Relaxed crystal structures

Ni5Al6 (Immm), relaxed in r2SCAN:
{"group": "Immm", "cell": {"a": 4, "b": 5.769, "c": 11.925}, "sites": [["Ni", "2a", 0, 0, 0], ["Ni", "4i", 0, 0, 0.326], ["Ni", "4j", 0.5, 0, 0.1666], ["Al", "4h", 0, 0.2364, 0.5], ["Al", "8l", 0, 0.2574, 0.1615]]}

SnSb3 (R-3m), relaxed in r2SCAN:
{"group": "R-3m", "cell": {"a": 8.616, "c": 11.516}, "sites": [["Sn", "6c", 0, 0, 0.2376], ["Sb", "18h", 0.1633, 0.8367, 0.5653]]}

K3Hg11 (Immm), relaxed in r2SCAN:
{"group": "Immm", "cell": {"a": 5.199, "b": 10.525, "c": 15.074}, "sites": [["K", "2a", 0, 0, 0], ["K", "4i", 0, 0, 0.3018], ["Hg", "2d", 0.5, 0, 0.5], ["Hg", "4h", 0, 0.1954, 0.5], ["Hg", "8l", 0, 0.2886, 0.1384], ["Hg", "8l", 0, 0.3593, 0.3344]]}

V3W5 (R-3m), relaxed in r2SCAN:
{"group": "R-3m", "cell": {"a": 4.368, "c": 21.592}, "sites": [["V", "3a", 0, 0, 0], ["V", "6c", 0, 0, 0.1256], ["W", "6c", 0, 0, 0.2494], ["W", "6c", 0, 0, 0.3751], ["W", "3b", 0, 0, 0.5]]}

Ta3W5 (R-3m), relaxed in r2SCAN:
{"group": "R-3m", "cell": {"a": 4.531, "c": 22.374}, "sites": [["Ta", "3a", 0, 0, 0], ["Ta", "6c", 0, 0, 0.1265], ["W", "6c", 0, 0, 0.2527], ["W", "6c", 0, 0, 0.3762], ["W", "3b", 0, 0, 0.5]]}

SnSb3 (R-3m), relaxed in r2SCAN:
{"group": "R-3m", "cell": {"a": 4.28, "c": 46.665}, "sites": [["Sb", "6c", 0, 0, 0.0685], ["Sb", "6c", 0, 0, 0.1837], ["Sb", "6c", 0, 0, 0.3165], ["Sn", "6c", 0, 0, 0.4334]]}

Ni5Al6 (P-3m1), relaxed in r2SCAN:
{"group": "P-3m1", "cell": {"a": 4.028, "c": 9.835}, "sites": [["Ni", "1b", 0, 0, 0.5], ["Ni", "2d", "1/3", "2/3", 0.828], ["Ni", "2d", "1/3", "2/3", 0.3249], ["Al", "2d", "1/3", "2/3", 0.0749], ["Al", "2c", 0, 0, 0.244], ["Al", "2d", "1/3", "2/3", 0.5808]]}
